Relaxed point defects in Li7Ag2As3 (P63cm)

Each is one defect in a periodic cell, named by the atoms that it adds and removes. Nearby atoms may have rearranged, and its site needn't be the most stable one. Unless it was free, the lattice is the bulk crystal's, which may come from another functional.

One interstitial H atom (Ag12As18HLi42, charge +1), loosely relaxed in r2SCAN+rVV10:
73
Lattice="7.6547 0 -7.7399 -3.8273 6.6291 -7.7399 3.8273 6.6291 7.7399" pbc="T T T"
Li 3.807 6.661 -13.121
Li 4.949 4.442 -10.967
Li 1.484 6.622 -10.953
Li 4.972 8.856 -10.982
H 5.142 6.687 -10.636
As 6.43 2.093 -9.689
As 2.599 4.493 -9.66
As -1.349 6.648 -9.682
As 6.366 6.648 -9.651
As 2.63 8.715 -9.666
As 6.39 11.137 -9.69
Li 3.81 6.597 -9.011
Li 1.017 6.648 -8.387
Li 5.143 9.165 -8.355
Li 5.169 4.075 -8.334
Li 6.508 1.991 -7.074
Li 2.607 4.538 -7.072
Li -1.455 6.629 -7.104
Li 2.628 8.677 -7.06
Li 6.487 11.22 -7.081
Li 6.218 6.622 -7.024
Ag 3.847 2.189 -5.955
Ag 0.011 4.397 -5.929
Ag 7.648 4.374 -5.904
Ag 0.035 8.821 -5.912
Ag 7.682 8.837 -5.92
Ag 3.835 11.029 -5.947
As 5.024 4.536 -5.81
As 1.363 6.609 -5.831
As 5.076 8.757 -5.817
Li 3.805 6.662 -5.417
Li -1.021 6.606 -4.573
Li 6.21 2.429 -4.485
Li 2.458 4.18 -4.505
Li 6.607 6.618 -4.495
Li 2.435 9.105 -4.478
Li 6.253 10.845 -4.504
Li 1.548 6.628 -3.277
Li 9.115 6.63 -3.251
Li 1.179 1.988 -3.238
Li 4.964 4.639 -3.223
Li 4.992 8.658 -3.227
Li 1.159 11.301 -3.225
Ag -0.034 4.401 -2.196
Ag -0.005 8.901 -2.187
Ag 3.826 2.249 -2.094
Ag 7.605 4.455 -2.129
Ag 7.622 8.825 -2.111
Ag 3.812 11.055 -2.096
As 2.55 4.516 -1.926
As 6.275 6.64 -1.94
As 2.598 8.71 -1.923
Li 3.86 6.598 -1.495
Li 1.368 2.417 -0.653
Li 1.275 6.632 -0.651
Li 8.688 6.637 -0.654
Li 5.255 4.208 -0.623
Li 5.21 9.042 -0.642
Li 1.403 10.823 -0.631
Li 2.642 4.508 0.658
Li 6.218 6.628 0.655
Li 2.66 8.698 0.666
As 1.262 2.123 1.934
As 5.039 4.536 1.932
As 1.334 6.604 1.888
As 9.014 6.613 1.919
As 5.073 8.756 1.929
As 1.218 11.172 1.943
Li 3.801 6.655 2.269
Li 2.488 4.237 3.208
Li 6.625 6.613 3.226
Li 2.466 9.044 3.226
Li 3.846 6.602 6.231

One interstitial H atom (Ag12As18HLi42, charge -1), loosely relaxed in r2SCAN+rVV10:
73
Lattice="7.6547 0 -7.7399 -3.8273 6.6291 -7.7399 3.8273 6.6291 7.7399" pbc="T T T"
Li 3.803 6.633 -13.182
Li 5.225 4.557 -10.931
Li 1.335 6.421 -10.899
Li 4.907 8.872 -10.907
As 6.395 2.091 -9.674
As 2.592 4.426 -9.685
As -1.362 6.602 -9.702
As 2.605 8.713 -9.701
As 6.401 11.073 -9.651
As 6.317 6.636 -9.63
Li 3.826 6.574 -9.326
Li 4.921 4.015 -8.339
Li 0.909 7.186 -8.29
Li 5.457 8.842 -8.341
Li 6.671 2.247 -7.112
Li 2.355 4.607 -7.121
Li -1.349 6.379 -7.076
Li 6.328 6.376 -7.074
Li 2.778 8.865 -7.081
Li 6.236 11.201 -7.08
Ag 0.018 8.792 -6.131
Ag 7.66 8.807 -6.1
Ag 3.849 2.181 -5.961
As 5.047 4.494 -5.79
As 5.093 8.742 -5.782
As 1.345 6.572 -5.729
Ag -0.027 4.367 -5.573
Ag 7.674 4.389 -5.545
Li 3.808 6.635 -5.468
Ag 3.825 10.995 -5.542
Li 6.169 2.227 -4.496
Li 2.619 4.204 -4.517
Li 6.54 6.818 -4.491
Li -1.065 6.882 -4.455
Li 2.188 8.858 -4.456
Li 6.482 10.77 -4.497
Li 1.076 2.258 -3.159
Li 5.215 4.546 -3.163
Li 1.364 6.421 -3.178
Li 8.997 6.401 -3.2
Li 4.902 8.866 -3.192
Li 1.373 11.202 -3.185
Ag 3.814 2.197 -2.587
Ag 7.658 8.825 -2.418
Ag 0.007 8.829 -2.327
As 2.563 4.471 -1.979
As 6.333 6.655 -1.928
As 2.598 8.706 -1.899
Ag -0.022 4.398 -1.654
Ag 7.604 4.409 -1.688
Ag 3.816 11.039 -1.685
Li 3.867 6.55 -1.57
Li 1.06 6.907 -0.615
Li 8.695 6.95 -0.61
Li 5.498 8.84 -0.606
Li 1.141 10.688 -0.61
Li 1.963 2.192 -0.537
Li 4.757 3.775 -0.543
H 3.83 2.194 -0.216
Li 6.295 6.332 0.633
Li 2.41 4.58 0.659
Li 2.78 8.817 0.664
As 1.34 6.616 1.944
As 1.192 11.117 1.946
As 1.237 2.113 2.023
As 5.04 4.512 1.997
As 8.991 6.592 1.955
As 5.086 8.749 1.956
Li 3.809 6.637 2.311
Li 6.513 6.769 3.238
Li 2.708 4.047 3.264
Li 2.258 8.86 3.253
Li 3.842 6.598 6.155
